Relaxed structures from a DFT study of these cases:
- the reaction InCl3* + DME(g) → InCl3(DME)* (DME = 1,2-dimethoxyethane) at a top In atom (originally bonded to 5 O) on bare bixbyite In2O3(111)
- the reaction InCl3(DME)* + 3 H* (on O) → In vacancy holding 3 H + InCl3(DME)(g) (DME = 1,2-dimethoxyethane) at a top In atom (originally bonded to 5 O) on bare bixbyite In2O3(111)
- the reaction In* + 3 HCl(g) + DME(g) → In vacancy holding 3 H + InCl3(DME)(g) (DME = 1,2-dimethoxyethane) at a top In atom (originally bonded to 5 O) on bare bixbyite In2O3(111)
- the etch reaction 1/2 In2O3(s) + 3 HCl(g) + DME(g) → InCl3(DME)(g) + 1.5 H2O(g) (DME = 1,2-dimethoxyethane) of bulk In2O3 (Ia-3)
- a top In atom (originally bonded to 5 O) carrying 3 Cl (the surface has 3 H on its O atoms) on bare bixbyite In2O3(111)
- a top In atom (originally bonded to 5 O) carrying 3 Cl and 1 DME (the surface has 3 H on its O atoms; DME = 1,2-dimethoxyethane) on bare bixbyite In2O3(111)

They can include metastable forms and reference structures, such as a clean host or a free molecule. Learned potentials proposed many of the starting structures, and made any amorphous part.

A slab (C4Cl3H13In48O74), relaxed in r2SCAN+rVV10 with the first 40 atoms held:
142
Lattice="14.3236 0 0 -7.1618 12.4046 0 0 0 27.5" pbc="T T F"
O -0.072 6.263 6
O 1.769 9.211 6
O -1.705 9.331 6
O 3.417 6.011 6.369
O -3.668 6.436 6.37
O 0.243 12.359 6.369
O 10.505 0.03 6.508
O 8.788 2.981 6.468
O 1.933 3.287 6.508
O 5.347 3.3 6.468
O 7.343 6.12 6.468
O 9.039 9.083 6.508
In -0.003 8.268 6.784
In 6.966 1.944 6.857
In 9.152 5.06 6.857
In 5.36 5.396 6.857
In -1.804 5.543 6.966
In 3.259 8.071 6.965
In -1.463 11.191 6.966
In 10.611 2.016 7.104
In 3.6 2.203 7.105
In 1.517 5.307 7.093
In 7.267 8.181 7.105
In -3.327 8.433 7.094
In 1.802 11.065 7.093
In 0.326 2.225 7.333
In -5.4 11.005 7.333
In 5.066 11.575 7.333
O 1.904 0.682 7.372
O 12.775 1.308 7.37
O 6.798 10.41 7.373
O 5.116 0.781 7.595
O 11.085 4.04 7.595
O 5.277 7.579 7.595
O -0.346 4.232 7.854
O 3.665 9.989 7.854
O -3.326 10.585 7.854
O 1.596 7.308 8.069
O -1.633 7.364 8.07
O 0.03 10.133 8.069
O 7.239 2.184 8.945
O 8.775 5.152 8.941
O 5.429 5.06 8.973
O 10.527 1.808 9.22
O 7.476 8.207 9.233
O 3.481 2.375 9.251
O 1.965 4.839 9.399
O -3.92 8.307 9.367
O 1.968 11.627 9.358
O 0.304 1.985 9.466
O -5.581 11.141 9.479
O 5.277 11.679 9.471
In 10.524 3.988 9.729
In 2.054 0.835 9.81
In 5.365 1.325 9.798
In 12.578 1.363 9.827
In 5.578 7.116 9.762
In 6.846 10.218 9.815
In 0.005 4.137 9.964
In 7.132 4.13 9.975
In -3.561 10.336 9.976
In 3.567 10.33 9.977
In 8.724 1.142 10.148
In 1.75 6.89 10.103
In -2.051 7.44 10.116
In 0.291 10.443 10.119
In 8.962 6.971 10.15
In 3.827 4.234 10.327
O -0.293 6.272 10.453
O 1.878 8.979 10.489
O -1.591 9.55 10.503
O -1.943 3.403 10.57
O 5.177 9.03 10.589
O -3.242 12.376 10.628
O 6.832 0.063 10.743
O 10.812 5.87 10.678
O 3.79 6.451 10.755
O 5.573 3.101 11.038
O 8.88 3.244 10.951
O 7.098 6.085 10.994
O 1.633 0.951 11.863
O 12.706 0.971 11.882
O 7.126 10.552 11.862
O 0.275 4.05 12.09
O -3.792 10.109 12.149
O 3.47 10.686 12.104
O 9.128 0.741 12.249
O 9.209 7.529 12.323
O 3.151 4.261 12.424
O -1.964 7.52 12.39
H 6.447 2.573 12.525
O 0.304 10.256 12.488
In -0.372 6.048 12.596
O 1.468 7.008 12.636
In 2.06 9.121 12.631
In -1.763 9.598 12.68
In 7.204 0.027 12.844
In 10.717 6.072 12.803
In -3.883 12.212 12.787
In -1.544 2.974 12.857
In 3.554 6.271 12.867
In 5.335 9.604 12.851
In 11.054 0.192 13.004
In 1.747 2.792 12.96
In 9.039 2.903 13.017
In 8.614 9.504 12.963
In 14.297 0.023 13.12
In 7.412 6.411 13.055
O 6.987 2.187 13.267
H 5.467 4.639 13.279
O -1.966 4.985 13.459
O 8.967 4.993 13.463
O 3.781 8.253 13.453
O 10.913 2.259 13.633
O 5.502 5.566 13.565
O 6.93 8.364 13.617
O -1.872 11.679 13.632
O 3.387 1.68 13.838
H 4.235 2.138 13.803
O -5.495 11.365 13.93
O 5.396 11.458 13.942
O 0.057 2.011 13.95
Cl -1.579 8.944 15.183
Cl 0.933 12.046 15.219
H 2.334 0.652 15.689
In -1.521 11.425 15.731
H 6.794 2.133 15.752
H -5.491 10.393 16.148
O 5.025 1.204 16.151
H -4.002 9.413 16.32
O -3.715 11.43 16.288
C 6.049 2.138 16.541
C 2.84 0.295 16.585
H 5.602 3.131 16.62
C -4.528 10.305 16.651
C 3.912 1.241 17.063
H 3.513 2.259 17.084
H 2.112 0.164 17.388
H 6.487 1.835 17.496
H -4.643 10.279 17.737
Cl -1.023 11.161 18.042
H 4.277 0.961 18.057

A slab (C4Cl3H13In48O74), relaxed in r2SCAN+rVV10 with the first 40 atoms held:
142
Lattice="14.3236 0 0 -7.1618 12.4046 0 0 0 27.5" pbc="T T F"
O -0.072 6.263 6
O 1.769 9.211 6
O -1.705 9.331 6
O 3.417 6.011 6.369
O -3.668 6.436 6.37
O 0.243 12.359 6.369
O 10.505 0.03 6.508
O 8.788 2.981 6.468
O 1.933 3.287 6.508
O 5.347 3.3 6.468
O 7.343 6.12 6.468
O 9.039 9.083 6.508
In -0.003 8.268 6.784
In 6.966 1.944 6.857
In 9.152 5.06 6.857
In 5.36 5.396 6.857
In -1.804 5.543 6.966
In 3.259 8.071 6.965
In -1.463 11.191 6.966
In 10.611 2.016 7.104
In 3.6 2.203 7.105
In 1.517 5.307 7.093
In 7.267 8.181 7.105
In -3.327 8.433 7.094
In 1.802 11.065 7.093
In 0.326 2.225 7.333
In -5.4 11.005 7.333
In 5.066 11.575 7.333
O 1.904 0.682 7.372
O 12.775 1.308 7.37
O 6.798 10.41 7.373
O 5.116 0.781 7.595
O 11.085 4.04 7.595
O 5.277 7.579 7.595
O -0.346 4.232 7.854
O 3.665 9.989 7.854
O -3.326 10.585 7.854
O 1.596 7.308 8.069
O -1.633 7.364 8.07
O 0.03 10.133 8.069
O 7.237 2.184 8.947
O 8.773 5.151 8.94
O 5.429 5.058 8.973
O 10.527 1.807 9.22
O 7.476 8.206 9.232
O 3.481 2.374 9.251
O 1.964 4.84 9.395
O -3.919 8.309 9.368
O 1.969 11.629 9.359
O 0.306 1.985 9.466
O -5.581 11.139 9.48
O 5.277 11.68 9.471
In 10.524 3.987 9.728
In 2.053 0.832 9.812
In 5.363 1.322 9.796
In 12.579 1.364 9.828
In 5.579 7.116 9.762
In 6.846 10.217 9.814
In 0.004 4.138 9.962
In 7.132 4.13 9.975
In -3.559 10.337 9.978
In 3.567 10.331 9.977
In 1.749 6.892 10.102
In 8.963 6.971 10.148
In -2.05 7.44 10.116
In 0.293 10.448 10.12
In 8.724 1.142 10.153
In 3.824 4.236 10.318
O -0.292 6.272 10.451
O 1.877 8.98 10.49
O -1.586 9.553 10.505
O -1.943 3.403 10.569
O 5.176 9.029 10.587
O -3.243 12.376 10.63
O 6.831 0.066 10.747
O 10.811 5.869 10.674
O 3.79 6.451 10.753
O 5.567 3.099 11.041
O 8.881 3.244 10.951
O 7.097 6.084 10.994
O 1.628 0.946 11.864
O 12.71 0.975 11.885
O 7.122 10.553 11.86
O 0.276 4.05 12.088
O 3.474 10.686 12.103
O -3.784 10.108 12.155
O 9.129 0.737 12.255
O 9.208 7.532 12.318
O 3.152 4.259 12.417
O -1.967 7.517 12.377
H 6.463 2.583 12.482
O 0.314 10.271 12.492
In -0.371 6.05 12.596
O 1.47 7.008 12.633
In 2.061 9.123 12.631
In -1.752 9.597 12.681
In 10.719 6.074 12.798
In 5.335 9.605 12.85
In -3.881 12.21 12.8
In 7.197 0.037 12.852
In -1.541 2.976 12.859
In 3.554 6.271 12.864
In 11.057 0.193 13.003
In 1.745 2.787 12.952
In 9.042 2.905 13.018
In 8.613 9.508 12.956
In 14.298 0.024 13.125
In 7.414 6.414 13.054
O 6.992 2.2 13.235
H 5.476 4.641 13.259
H 4.252 2.241 13.381
O -1.965 4.986 13.458
O 8.97 4.997 13.459
O 3.782 8.252 13.451
O 10.916 2.261 13.632
O 5.504 5.563 13.559
O 6.932 8.366 13.616
O 3.506 1.735 13.733
O -1.87 11.672 13.651
O -5.496 11.368 13.925
O 5.396 11.46 13.944
O 0.064 2.015 13.954
Cl -1.466 8.917 15.141
Cl 0.894 12.149 15.265
H 5.209 2.938 15.426
H -4.089 9.453 15.728
In -1.51 11.414 15.748
H 3.124 1.696 15.893
H 6.722 2.13 15.898
C 5.709 2.364 16.208
O -3.747 11.406 16.213
O 5.027 1.12 16.414
H -5.497 10.333 16.385
C -4.424 10.166 16.477
C 3.649 1.306 16.767
H 5.716 2.922 17.147
C -4.078 12.39 17.206
H 1.995 0.063 17.269
H -4.15 9.803 17.47
H 3.588 2.017 17.597
Cl -1.09 10.911 18.032
H -3.663 12.067 18.166

A slab (C4Cl3H13In48O74), relaxed in r2SCAN+rVV10 with the first 40 atoms held:
142
Lattice="14.3236 0 0 -7.1618 12.4046 0 0 0 27.5" pbc="T T F"
O -0.072 6.263 6
O 1.769 9.211 6
O -1.705 9.331 6
O 3.417 6.011 6.369
O -3.668 6.436 6.37
O 0.243 12.359 6.369
O 10.505 0.03 6.508
O 8.788 2.981 6.468
O 1.933 3.287 6.508
O 5.347 3.3 6.468
O 7.343 6.12 6.468
O 9.039 9.083 6.508
In -0.003 8.268 6.784
In 6.966 1.944 6.857
In 9.152 5.06 6.857
In 5.36 5.396 6.857
In -1.804 5.543 6.966
In 3.259 8.071 6.965
In -1.463 11.191 6.966
In 10.611 2.016 7.104
In 3.6 2.203 7.105
In 1.517 5.307 7.093
In 7.267 8.181 7.105
In -3.327 8.433 7.094
In 1.802 11.065 7.093
In 0.326 2.225 7.333
In -5.4 11.005 7.333
In 5.066 11.575 7.333
O 1.904 0.682 7.372
O 12.775 1.308 7.37
O 6.798 10.41 7.373
O 5.116 0.781 7.595
O 11.085 4.04 7.595
O 5.277 7.579 7.595
O -0.346 4.232 7.854
O 3.665 9.989 7.854
O -3.326 10.585 7.854
O 1.596 7.308 8.069
O -1.633 7.364 8.07
O 0.03 10.133 8.069
O 7.237 2.184 8.947
O 8.772 5.151 8.94
O 5.429 5.058 8.973
O 10.526 1.807 9.22
O 7.476 8.206 9.232
O 3.48 2.374 9.251
O 1.963 4.84 9.396
O -3.919 8.308 9.368
O 1.969 11.63 9.359
O 0.305 1.985 9.466
O -5.581 11.138 9.48
O 5.277 11.68 9.471
In 10.523 3.987 9.728
In 2.053 0.831 9.812
In 5.363 1.323 9.796
In 12.579 1.364 9.828
In 5.579 7.116 9.761
In 6.846 10.217 9.814
In 0.004 4.138 9.963
In 7.132 4.129 9.976
In -3.559 10.336 9.979
In 3.568 10.331 9.977
In 1.748 6.892 10.103
In 8.962 6.971 10.149
In -2.051 7.439 10.115
In 0.294 10.449 10.119
In 8.724 1.143 10.153
In 3.824 4.236 10.319
O -0.293 6.272 10.451
O 1.879 8.98 10.488
O -1.585 9.552 10.503
O -1.943 3.403 10.569
O 5.177 9.029 10.587
O -3.243 12.374 10.631
O 6.83 0.068 10.747
O 10.81 5.868 10.674
O 3.79 6.451 10.753
O 5.566 3.099 11.041
O 8.88 3.243 10.952
O 7.097 6.084 10.995
O 1.628 0.945 11.864
O 12.71 0.975 11.885
O 7.122 10.553 11.86
O 0.276 4.051 12.088
O 3.476 10.686 12.103
O -3.784 10.105 12.156
O 9.128 0.738 12.256
O 9.208 7.531 12.32
O 3.152 4.26 12.418
O -1.97 7.517 12.376
H 6.461 2.584 12.485
O 0.32 10.276 12.483
In -0.372 6.051 12.596
O 1.47 7.008 12.628
In 2.062 9.123 12.629
In -1.747 9.595 12.677
In 10.717 6.071 12.797
In -3.88 12.206 12.799
In 7.196 0.037 12.852
In -1.541 2.977 12.858
In 3.555 6.271 12.864
In 5.335 9.605 12.851
In 11.057 0.194 13.003
In 1.746 2.786 12.95
In 9.04 2.905 13.02
In 8.612 9.508 12.957
In 14.298 0.024 13.125
In 7.414 6.415 13.055
O 6.989 2.201 13.238
H 5.476 4.642 13.273
H 4.255 2.238 13.373
O -1.965 4.987 13.458
O 8.969 4.997 13.461
O 3.782 8.252 13.451
O 10.916 2.262 13.631
O 5.504 5.566 13.564
O 6.932 8.367 13.618
O 3.509 1.732 13.725
O -1.868 11.656 13.651
O -5.498 11.369 13.926
O 5.396 11.461 13.944
O 0.066 2.016 13.953
Cl -1.364 8.894 15.125
Cl 0.888 12.172 15.27
H 5.041 2.906 15.482
H -4.019 9.321 15.648
In -1.494 11.379 15.746
H 3.02 1.552 15.873
H 6.591 2.123 15.864
C 5.585 2.316 16.222
O -3.735 11.27 16.181
H -5.457 10.15 16.313
O 4.942 1.047 16.399
C -4.381 10.009 16.409
C 3.555 1.176 16.745
H 5.613 2.836 17.182
C -4.123 12.235 17.172
H -5.214 12.268 17.217
H -4.108 9.627 17.397
H 3.462 1.877 17.58
Cl -1.078 10.891 18.034
H -3.71 11.925 18.137

A slab (C4Cl3H13In48O74), relaxed in r2SCAN+rVV10 with the first 40 atoms held:
142
Lattice="14.3236 0 0 -7.1618 12.4046 0 0 0 27.5" pbc="T T F"
O -0.072 6.263 6
O 1.769 9.211 6
O -1.705 9.331 6
O 3.417 6.011 6.369
O -3.668 6.436 6.37
O 0.243 12.359 6.369
O 10.505 0.03 6.508
O 8.788 2.981 6.468
O 1.933 3.287 6.508
O 5.347 3.3 6.468
O 7.343 6.12 6.468
O 9.039 9.083 6.508
In -0.003 8.268 6.784
In 6.966 1.944 6.857
In 9.152 5.06 6.857
In 5.36 5.396 6.857
In -1.804 5.543 6.966
In 3.259 8.071 6.965
In -1.463 11.191 6.966
In 10.611 2.016 7.104
In 3.6 2.203 7.105
In 1.517 5.307 7.093
In 7.267 8.181 7.105
In -3.327 8.433 7.094
In 1.802 11.065 7.093
In 0.326 2.225 7.333
In -5.4 11.005 7.333
In 5.066 11.575 7.333
O 1.904 0.682 7.372
O 12.775 1.308 7.37
O 6.798 10.41 7.373
O 5.116 0.781 7.595
O 11.085 4.04 7.595
O 5.277 7.579 7.595
O -0.346 4.232 7.854
O 3.665 9.989 7.854
O -3.326 10.585 7.854
O 1.596 7.308 8.069
O -1.633 7.364 8.07
O 0.03 10.133 8.069
O 7.236 2.185 8.947
O 8.772 5.151 8.94
O 5.429 5.059 8.972
O 10.526 1.807 9.22
O 7.476 8.206 9.232
O 3.481 2.374 9.252
O 1.963 4.84 9.395
O -3.919 8.309 9.369
O 1.969 11.63 9.359
O 0.306 1.985 9.466
O -5.58 11.138 9.48
O 5.277 11.68 9.471
In 10.523 3.987 9.728
In 2.053 0.832 9.812
In 5.363 1.323 9.796
In 12.579 1.364 9.828
In 5.578 7.116 9.761
In 6.845 10.217 9.812
In 0.004 4.138 9.963
In 7.132 4.13 9.975
In -3.558 10.337 9.979
In 3.567 10.331 9.977
In 1.748 6.893 10.103
In 8.962 6.971 10.149
In -2.051 7.44 10.116
In 0.293 10.45 10.119
In 8.724 1.143 10.154
In 3.823 4.237 10.318
O -0.292 6.272 10.451
O 1.876 8.981 10.49
O -1.585 9.552 10.505
O -1.943 3.403 10.569
O 5.176 9.029 10.586
O -3.242 12.375 10.631
O 6.831 0.068 10.747
O 10.81 5.868 10.674
O 3.789 6.452 10.752
O 5.567 3.101 11.042
O 8.88 3.243 10.951
O 7.097 6.084 10.993
O 1.629 0.946 11.864
O 12.71 0.974 11.885
O 7.122 10.552 11.859
O 0.276 4.051 12.088
O 3.475 10.686 12.103
O -3.783 10.107 12.157
O 9.128 0.738 12.257
O 9.208 7.531 12.319
O 3.151 4.26 12.416
O -1.968 7.517 12.377
H 6.462 2.583 12.485
O 0.316 10.274 12.49
In -0.372 6.05 12.596
O 1.469 7.008 12.63
In 2.061 9.123 12.63
In -1.749 9.596 12.681
In 10.718 6.073 12.798
In -3.88 12.208 12.8
In 7.196 0.037 12.853
In -1.541 2.976 12.859
In 3.554 6.271 12.864
In 5.335 9.604 12.85
In 11.057 0.194 13.003
In 1.745 2.787 12.951
In 9.041 2.904 13.02
In 8.612 9.507 12.955
In 14.297 0.024 13.125
In 7.414 6.414 13.054
O 6.99 2.2 13.238
H 5.474 4.643 13.247
H 4.255 2.24 13.384
O -1.965 4.987 13.458
O 8.969 4.996 13.46
O 3.781 8.252 13.451
O 10.916 2.261 13.632
O 5.504 5.562 13.556
O 6.931 8.365 13.617
O 3.505 1.734 13.731
O -1.869 11.67 13.653
O -5.499 11.368 13.924
O 5.396 11.46 13.944
O 0.065 2.016 13.953
Cl -1.42 8.91 15.134
Cl 0.892 12.161 15.27
H 5.186 2.898 15.406
H -4.068 9.418 15.664
In -1.502 11.406 15.75
H 3.101 1.65 15.876
H 6.695 2.131 15.955
C 5.666 2.352 16.22
O -3.741 11.363 16.187
O 5.003 1.098 16.43
C -4.397 10.109 16.436
H -5.474 10.263 16.37
C 3.615 1.263 16.758
H 5.626 2.931 17.146
C -4.104 12.337 17.179
H -5.194 12.401 17.219
H -4.099 9.725 17.415
H 3.528 1.968 17.59
Cl -1.093 10.894 18.033
H -3.704 12.013 18.145

A molecule (C4Cl3H10InO2), relaxed in r2SCAN+rVV10:
20
C4Cl3H10InO2
In -1.805 0.355 -0.502
Cl -2.199 1.453 1.543
Cl -1.634 1.426 -2.582
Cl -3.447 -1.328 -0.748
O 0.464 1.216 -0.251
C 0.583 2.636 -0.099
C 1.12 0.49 0.782
C 1.092 -0.949 0.354
O -0.267 -1.304 0.078
C -0.387 -2.681 -0.318
H 0.017 3.079 -0.914
H 0.171 2.951 0.862
H 1.636 2.914 -0.177
H 0.597 0.642 1.733
H 2.158 0.826 0.88
H 1.687 -1.095 -0.555
H 1.478 -1.596 1.147
H 0.21 -2.859 -1.215
H -1.438 -2.861 -0.517
H -0.037 -3.315 0.499

A molecule (C4Cl3H10InO2), relaxed in r2SCAN+rVV10:
20
C4Cl3H10InO2
In -1.375 -1.225 0.981
Cl 0.289 -2.24 2.287
Cl -2.409 -2.973 -0.238
Cl -3.089 0.241 1.607
O -0.417 -0.485 -1.009
C -0.008 -1.39 -2.049
C 0.284 0.76 -1.063
C -0.188 1.586 0.106
O -0.032 0.857 1.319
C 1.299 0.885 1.843
H 1.058 -1.607 -1.948
H -0.597 -2.293 -1.929
H -0.209 -0.932 -3.019
H 0.055 1.264 -2.008
H 1.362 0.565 -1.021
H 0.357 2.534 0.152
H -1.257 1.791 0.022
H 1.607 1.925 1.978
H 1.267 0.373 2.799
H 2.004 0.365 1.19
